Relaxed structures: Fm-3m ZrO2(110) on Fm-3m KBr(100)

6 cells of ZrO2(110) on 5 of KBr(100), with [1-10] along [01-3]; the film is strained by +1.8% and −4.0% in the plane and +2.2% along its normal. The learned potential PET-MAD placed the film on the substrate, for up to three pairs of terminations. DFT then relaxed up to 6 Å on each side of the interface, with the rest of the substrate held and the rest of the film rigid, and the same atoms of each slab alone.

The interface (30 Br, 30 K, 132 O and 66 Zr atoms), relaxed in r2SCAN+rVV10:
258
Lattice="4.6282 9.2563 0 -9.2563 4.6282 0 0 0 51.2" pbc="T T F"
Br -4.628 4.626 6.642
Br 0 4.626 6.642
Br -4.628 9.254 6.642
Br 0 9.254 6.642
Br 4.628 9.254 6.642
K -2.313 2.314 6.658
K -6.941 6.942 6.658
K -2.313 6.942 6.658
K 2.315 6.942 6.658
K -2.313 11.57 6.658
Br -2.319 2.313 9.923
K -9.245 4.636 9.912
K -4.617 4.636 9.912
K 0.012 4.636 9.912
Br -6.947 6.941 9.923
Br -2.319 6.941 9.923
Br 2.31 6.941 9.923
K -4.617 9.264 9.912
K 0.012 9.264 9.912
Br -2.319 11.569 9.923
Br 0 0 13.193
K -2.314 2.314 13.193
Br -4.628 4.628 13.193
Br 0 4.628 13.193
K -6.942 6.942 13.193
K -2.314 6.942 13.193
K 2.314 6.942 13.193
Br -4.628 9.256 13.193
Br 0 9.256 13.193
K -2.314 11.57 13.193
K 0 0 16.465
Br -2.314 2.314 16.465
K -4.628 4.628 16.465
K 0 4.628 16.465
Br -6.942 6.942 16.465
Br -2.314 6.942 16.465
Br 2.314 6.942 16.465
K -4.628 9.256 16.465
K 0 9.256 16.465
Br -2.314 11.57 16.465
K 2.349 6.884 19.63
Br -0.093 0.065 19.723
K -2.335 2.412 19.721
K -6.942 6.887 19.738
Br -4.549 9.132 19.75
Br -0.026 9.315 19.712
Br 0.069 4.569 19.755
K -2.232 6.826 19.782
K -2.42 11.629 19.816
Br -4.669 4.617 19.857
Br 2.446 6.818 22.693
K 0.229 9.202 22.83
Br -2.342 2.808 23.022
Br -7.001 6.555 23.034
K -4.321 8.909 22.981
K 4.177 9.479 23.03
Br -1.76 6.869 23.097
Br -2.914 11.698 23.12
K 0.425 4.483 23.287
K -4.984 4.317 23.564
O -4.374 2.65 25.727
O -8.978 4.957 25.657
O -1.264 8.921 25.738
O -6.696 3.946 25.821
O -0.608 4.653 25.753
O -2.886 5.687 25.769
O -5.215 7 25.818
O 0.94 7.774 25.796
O -7.465 8.171 25.751
O -3.713 9.962 25.812
O -5.907 11.137 25.79
O -2.131 1.486 25.901
Zr -7.168 6.04 26.022
Zr -1.054 6.801 25.991
Zr -4.045 12.144 26.007
Zr -2.518 3.647 26.068
Zr -5.654 9.104 26.207
Zr 0.548 9.869 26.207
Zr -0.911 0.931 27.445
Zr -5.581 3.307 27.424
Zr 0.557 4.086 27.396
Zr -4.047 6.341 27.417
Zr 2.121 7.15 27.394
Zr -2.502 9.453 27.409
O 0.871 1.998 27.571
O -2.23 7.391 27.561
O 3.981 8.147 27.591
O -1.412 3.154 27.709
O -3.757 4.258 27.655
O 2.393 5.082 27.733
O -6.059 5.484 27.709
O 0.08 6.234 27.663
O -0.668 10.484 27.716
O -2.975 11.619 27.665
O -4.507 8.517 27.772
O 1.67 9.263 27.779
O -1.422 1.215 29.542
O -6.064 3.521 29.538
O 0.115 4.298 29.539
O -2.964 9.706 29.542
O -8.389 4.688 29.626
O -2.212 5.462 29.638
O -4.514 6.591 29.557
O 1.652 7.356 29.55
O -3.748 2.365 29.683
Zr -2.022 3.436 29.726
Zr -6.64 5.745 29.73
Zr -0.464 6.508 29.719
O -6.842 7.762 29.671
O -0.676 8.53 29.654
Zr -5.109 8.83 29.75
O -5.288 10.859 29.668
Zr -3.561 11.915 29.719
Zr 1.058 9.595 29.751
Zr -0.512 0.747 31.45
O -0.915 2.877 31.45
Zr -5.14 3.061 31.45
Zr 1.031 3.832 31.45
O -5.543 5.191 31.45
O 0.628 5.962 31.45
Zr -3.597 6.146 31.45
Zr 2.574 6.918 31.45
O -4 8.276 31.45
O 2.171 9.048 31.45
Zr -2.055 9.232 31.45
O -2.458 11.362 31.45
O -3.193 4.017 31.45
O -7.822 6.331 31.45
O -1.651 7.102 31.45
O -6.279 9.416 31.45
O -0.108 10.188 31.45
O -4.736 12.502 31.45
O -1.651 1.317 33.286
O -4 2.491 33.286
Zr -2.055 3.447 33.286
O -6.279 3.631 33.286
O -0.108 4.402 33.286
O -8.628 4.805 33.286
O -2.458 5.577 33.286
Zr -6.683 5.761 33.286
Zr -0.512 6.532 33.286
O -4.736 6.716 33.286
O 1.435 7.488 33.286
O -7.086 7.891 33.286
O -0.915 8.662 33.286
Zr -5.14 8.846 33.286
Zr 1.031 9.617 33.286
O -3.194 9.802 33.286
O -5.543 10.976 33.286
Zr -3.597 11.932 33.286
Zr -0.512 0.747 35.122
O -0.915 2.877 35.122
Zr -5.14 3.061 35.122
Zr 1.031 3.832 35.122
O -3.193 4.017 35.123
O -5.543 5.191 35.122
O 0.628 5.962 35.122
Zr -3.597 6.146 35.122
O -7.822 6.331 35.123
Zr 2.574 6.918 35.122
O -1.651 7.102 35.123
O -4 8.276 35.122
O 2.171 9.048 35.122
Zr -2.055 9.232 35.122
O -6.279 9.416 35.123
O -0.108 10.188 35.123
O -2.458 11.362 35.122
O -4.736 12.502 35.123
O -1.651 1.317 36.959
O -4 2.491 36.959
Zr -2.055 3.447 36.958
O -6.279 3.631 36.959
O -0.108 4.402 36.959
O -8.628 4.805 36.959
O -2.458 5.577 36.959
Zr -6.683 5.761 36.958
Zr -0.512 6.532 36.958
O -4.736 6.716 36.959
O 1.435 7.488 36.959
O -7.086 7.891 36.959
O -0.915 8.662 36.959
Zr -5.14 8.846 36.958
Zr 1.031 9.617 36.958
O -3.194 9.802 36.959
O -5.543 10.976 36.959
Zr -3.597 11.932 36.958
Zr -0.512 0.747 38.795
O -0.915 2.877 38.795
Zr -5.14 3.061 38.795
Zr 1.031 3.832 38.795
O -3.193 4.017 38.795
O -5.543 5.191 38.795
O 0.628 5.962 38.795
Zr -3.597 6.146 38.795
O -7.822 6.331 38.795
Zr 2.574 6.918 38.795
O -1.651 7.102 38.795
O -4 8.276 38.795
O 2.171 9.048 38.795
Zr -2.055 9.232 38.795
O -6.279 9.416 38.795
O -0.108 10.188 38.795
O -2.458 11.362 38.795
O -4.736 12.502 38.795
Zr -2.028 3.438 40.493
Zr -6.656 5.752 40.493
Zr -0.485 6.524 40.493
Zr -5.113 8.838 40.493
Zr 1.058 9.609 40.493
Zr -3.57 11.923 40.493
O -3.775 2.382 40.572
O -8.403 4.696 40.572
O -2.232 5.468 40.572
O -6.86 7.782 40.572
O -0.689 8.553 40.572
O -5.317 10.867 40.572
O -1.457 1.222 40.714
O -6.085 3.536 40.714
O 0.085 4.307 40.714
O -4.543 6.621 40.714
O 1.628 7.393 40.714
O -3 9.707 40.714
O -1.53 3.187 42.532
O -6.158 5.501 42.532
O 0.012 6.272 42.532
O -4.616 8.586 42.532
O 1.555 9.358 42.532
O -3.073 11.672 42.532
O 0.762 2.041 42.64
O -3.866 4.355 42.64
O 2.305 5.126 42.64
O -2.324 7.44 42.64
O 3.847 8.211 42.64
O -0.781 10.526 42.64
Zr -1.052 1.018 42.881
Zr -5.68 3.332 42.881
Zr 0.491 4.103 42.881
Zr -4.137 6.418 42.881
Zr 2.034 7.189 42.881
Zr -2.594 9.503 42.881
Zr -2.636 3.74 44.153
Zr -7.264 6.054 44.153
Zr -1.093 6.825 44.153
Zr -5.721 9.139 44.153
Zr 0.45 9.91 44.153
Zr -4.179 12.225 44.153
O 0.181 0.403 44.543
O -2.233 1.61 44.455
O -4.447 2.717 44.543
O 1.724 3.488 44.543
O -6.862 3.924 44.455
O -0.691 4.695 44.455
O -2.905 5.802 44.543
O 3.266 6.574 44.543
O -5.319 7.01 44.455
O 0.852 7.781 44.455
O -1.362 8.888 44.543
O -3.776 10.095 44.455

The strained slab of Fm-3m ZrO2(110) alone (132 O and 66 Zr atoms), relaxed in r2SCAN+rVV10:
198
Lattice="4.6282 9.2563 0 -9.2563 4.6282 0 0 0 32" pbc="T T F"
O -4.415 2.693 6.597
O -9.044 5.007 6.597
O -2.873 5.779 6.596
O -7.501 8.093 6.597
O -1.331 8.864 6.596
O -5.959 11.178 6.597
O -2.192 1.581 6.68
O -6.82 3.895 6.681
O -0.649 4.667 6.68
O -5.277 6.98 6.68
O 0.894 7.752 6.68
O -3.734 10.066 6.68
Zr -2.591 3.709 6.973
Zr -7.219 6.023 6.973
Zr -1.048 6.795 6.972
Zr -5.677 9.109 6.973
Zr 0.494 9.88 6.973
Zr -4.134 12.194 6.973
Zr -0.998 0.985 8.252
Zr -5.627 3.298 8.252
Zr 0.544 4.07 8.252
Zr -4.084 6.384 8.252
Zr 2.087 7.155 8.252
Zr -2.541 9.469 8.252
O 0.828 2 8.502
O -3.8 4.314 8.502
O 2.37 5.085 8.502
O -2.258 7.399 8.502
O 3.913 8.171 8.502
O -0.715 10.485 8.502
O -1.467 3.147 8.586
O -6.095 5.461 8.586
O 0.076 6.232 8.586
O -4.552 8.546 8.586
O 1.619 9.318 8.586
O -3.009 11.632 8.586
O -1.419 1.194 10.412
O -6.047 3.509 10.412
O 0.123 4.28 10.412
O -4.505 6.594 10.412
O 1.666 7.365 10.412
O -2.962 9.68 10.412
O -3.741 2.356 10.544
O -8.369 4.67 10.544
O -2.198 5.441 10.544
O -6.827 7.755 10.544
O -0.656 8.527 10.544
O -5.284 10.841 10.544
Zr -1.996 3.411 10.619
Zr -6.624 5.726 10.619
Zr -0.453 6.497 10.619
Zr -5.082 8.811 10.619
Zr 1.089 9.582 10.619
Zr -3.539 11.897 10.619
Zr -0.481 0.725 12.326
O -0.884 2.855 12.326
Zr -5.109 3.039 12.326
Zr 1.061 3.811 12.326
O -3.163 3.995 12.327
O -5.512 5.169 12.326
O 0.659 5.941 12.326
Zr -3.567 6.125 12.326
O -7.791 6.309 12.327
Zr 2.604 6.896 12.326
O -1.62 7.081 12.327
O -3.97 8.255 12.326
O 2.201 9.026 12.326
Zr -2.024 9.21 12.326
O -6.248 9.395 12.327
O -0.077 10.166 12.327
O -2.427 11.34 12.326
O -4.706 12.48 12.327
O -1.62 1.295 14.163
O -3.97 2.47 14.163
Zr -2.024 3.425 14.162
O -6.248 3.609 14.163
O -0.077 4.381 14.163
O -8.598 4.784 14.163
O -2.427 5.555 14.163
Zr -6.652 5.739 14.162
Zr -0.481 6.511 14.162
O -4.706 6.695 14.163
O 1.465 7.466 14.163
O -7.055 7.869 14.163
O -0.884 8.64 14.163
Zr -5.109 8.825 14.162
Zr 1.061 9.596 14.162
O -3.163 9.78 14.163
O -5.512 10.955 14.163
Zr -3.567 11.91 14.162
Zr -0.481 0.725 15.999
O -0.884 2.855 15.999
Zr -5.109 3.039 15.999
Zr 1.061 3.811 15.999
O -3.163 3.995 15.999
O -5.512 5.169 15.999
O 0.659 5.941 15.999
Zr -3.567 6.125 15.999
O -7.791 6.309 15.999
Zr 2.604 6.896 15.999
O -1.62 7.081 15.999
O -3.97 8.255 15.999
O 2.201 9.026 15.999
Zr -2.024 9.21 15.999
O -6.248 9.395 15.999
O -0.077 10.166 15.999
O -2.427 11.34 15.999
O -4.706 12.48 15.999
O -1.62 1.295 17.835
O -3.97 2.47 17.835
Zr -2.024 3.425 17.835
O -6.248 3.609 17.835
O -0.077 4.381 17.835
O -8.598 4.784 17.835
O -2.427 5.555 17.835
Zr -6.652 5.739 17.835
Zr -0.481 6.511 17.835
O -4.706 6.695 17.835
O 1.465 7.466 17.835
O -7.055 7.869 17.835
O -0.884 8.64 17.835
Zr -5.109 8.825 17.835
Zr 1.061 9.596 17.835
O -3.163 9.78 17.835
O -5.512 10.955 17.835
Zr -3.567 11.91 17.835
Zr -0.481 0.725 19.671
O -0.884 2.855 19.671
Zr -5.109 3.039 19.671
Zr 1.061 3.811 19.671
O -3.163 3.995 19.672
O -5.512 5.169 19.671
O 0.659 5.941 19.671
Zr -3.567 6.125 19.671
O -7.791 6.309 19.672
Zr 2.604 6.896 19.671
O -1.62 7.081 19.672
O -3.97 8.255 19.671
O 2.201 9.026 19.671
Zr -2.024 9.21 19.671
O -6.248 9.395 19.672
O -0.077 10.166 19.672
O -2.427 11.34 19.671
O -4.706 12.48 19.672
O -3.744 2.361 21.449
Zr -1.997 3.417 21.369
O -8.372 4.675 21.449
O -2.201 5.446 21.449
Zr -6.625 5.731 21.369
Zr -0.454 6.502 21.369
O -6.83 7.76 21.449
O -0.659 8.531 21.449
Zr -5.082 8.816 21.369
Zr 1.088 9.588 21.369
O -5.287 10.845 21.449
Zr -3.54 11.902 21.369
O -1.427 1.2 21.591
O -6.055 3.514 21.591
O 0.116 4.286 21.591
O -4.512 6.6 21.591
O 1.659 7.371 21.591
O -2.969 9.685 21.591
O -1.5 3.165 23.408
O -6.128 5.479 23.408
O 0.043 6.251 23.408
O -4.585 8.565 23.408
O 1.586 9.336 23.408
O -3.042 11.65 23.408
O 0.793 2.019 23.517
O -3.836 4.333 23.517
O 2.335 5.105 23.517
O -2.293 7.419 23.517
O 3.878 8.19 23.517
O -0.75 10.504 23.517
Zr -1.021 0.996 23.757
Zr -5.649 3.311 23.757
Zr 0.522 4.082 23.757
Zr -4.106 6.396 23.757
Zr 2.064 7.167 23.757
Zr -2.564 9.481 23.757
Zr -2.605 3.718 25.03
Zr -7.233 6.032 25.03
Zr -1.062 6.803 25.03
Zr -5.691 9.117 25.03
Zr 0.48 9.889 25.03
Zr -4.148 12.203 25.03
O -2.203 1.589 25.331
O -6.831 3.903 25.331
O -0.66 4.674 25.331
O -5.288 6.988 25.331
O 0.883 7.759 25.331
O -3.745 10.073 25.331
O -4.417 2.696 25.419
O -9.045 5.01 25.419
O -2.874 5.781 25.419
O -7.502 8.095 25.419
O -1.331 8.866 25.419
O -5.959 11.181 25.419
